Relaxed surfaces of BaCsAu2Sb2 (P-3m1)

Miller indices refer to the conventional cell with roughly a = 4.7 Å, c = 10.0 Å. A slab's termination, or an adsorbate's site, needn't be the most stable one. Unless it was free, the lattice is the bulk crystal's, which may come from another functional.

A (0001) slab (4 Au, 2 Ba, 2 Cs and 4 Sb atoms), relaxed in r2SCAN+rVV10:
12
Lattice="4.6676 0 0 0 8.0845 0 0 0 27.1148" pbc="T T F"
Cs 0 7.968 8.544
Sb 0 2.717 10.962
Sb 2.334 6.719 11.15
Au 2.334 1.363 11.207
Au 0 5.378 11.26
Ba 2.334 4.01 13.535
Ba 0 0.032 13.58
Au 0 2.679 15.908
Au 2.334 6.749 15.855
Sb 0 5.407 15.965
Sb 2.334 1.325 16.153
Cs 2.334 4.159 18.571

A (11-25) slab (28 Au, 14 Ba, 14 Cs and 28 Sb atoms), relaxed in r2SCAN+rVV10:
84
Lattice="16.169 0 0 4.0422 15.8556 0 0 0 27.4404" pbc="T T F"
Cs 16.035 4.172 8.031
Sb 6.662 7.605 8.733
Sb 14.747 7.679 8.735
Sb 9.514 14.114 9.005
Ba 8.05 10.736 9.094
Ba 16.11 10.808 9.119
Sb 17.581 14.208 9.063
Au 9.196 7.15 9.252
Au 17.3 7.262 9.331
Cs 4.315 1.958 9.615
Cs 12.001 1.889 9.702
Au 7.031 13.795 9.754
Au 15.104 13.83 9.808
Sb 2.872 5.441 10.219
Sb 10.973 5.486 10.292
Au 5.542 5.824 10.343
Au 13.637 5.868 10.356
Ba 3.975 8.913 10.64
Ba 12.042 8.944 10.662
Sb 5.182 12.176 10.737
Au 10.609 12.378 10.67
Au 18.682 12.407 10.663
Sb 13.272 12.216 10.841
Cs 0.07 0.137 11.31
Cs 8.134 0.183 11.26
Sb 14.812 3.838 11.776
Sb 6.771 3.881 11.827
Au 1.35 3.983 11.87
Au 9.468 4.009 11.935
Ba 8.058 7.275 12.248
Ba 16.115 7.284 12.299
Au 6.686 10.609 12.325
Au 14.775 10.596 12.384
Sb 17.496 10.644 12.427
Sb 9.394 10.653 12.45
Cs 8.171 14.309 12.986
Cs 16.228 14.289 13.059
Sb 2.728 2.141 13.347
Sb 10.794 2.132 13.411
Au 13.495 2.239 13.495
Au 5.423 2.25 13.492
Ba 12.122 5.545 13.743
Ba 4.047 5.556 13.697
Au 2.674 8.861 13.946
Au 10.746 8.85 13.949
Sb 5.375 8.968 14.03
Sb 13.441 8.96 14.093
Cs 3.983 12.667 14.382
Cs 12.041 12.647 14.455
Sb 6.775 0.448 14.99
Sb 14.842 0.456 15.013
Au 1.394 0.505 15.056
Au 9.483 0.492 15.115
Ba 16.223 3.817 15.141
Ba 8.111 3.826 15.192
Au 6.701 7.092 15.506
Au 14.819 7.118 15.57
Sb 9.398 7.22 15.614
Sb 17.526 7.263 15.664
Cs 16.099 10.963 16.13
Cs 8.035 10.918 16.18
Sb 6.939 14.74 16.599
Sb 15.029 14.78 16.703
Ba 4.127 2.156 16.778
Ba 12.194 2.187 16.801
Au 17.698 14.549 16.777
Au 9.603 14.578 16.77
Au 2.532 5.233 17.084
Au 10.627 5.277 17.098
Sb 5.196 5.615 17.149
Sb 13.297 5.659 17.221
Au 5.108 13.126 17.632
Cs 4.168 9.212 17.738
Au 13.18 13.161 17.687
Cs 11.854 9.143 17.825
Au 15.038 3.838 18.109
Au 6.972 3.95 18.188
Ba 16.228 0.293 18.321
Ba 8.119 0.364 18.346
Sb 18.799 12.748 18.377
Sb 10.697 12.843 18.436
Sb 1.421 3.421 18.706
Sb 9.507 3.495 18.707
Cs 16.303 6.929 19.409
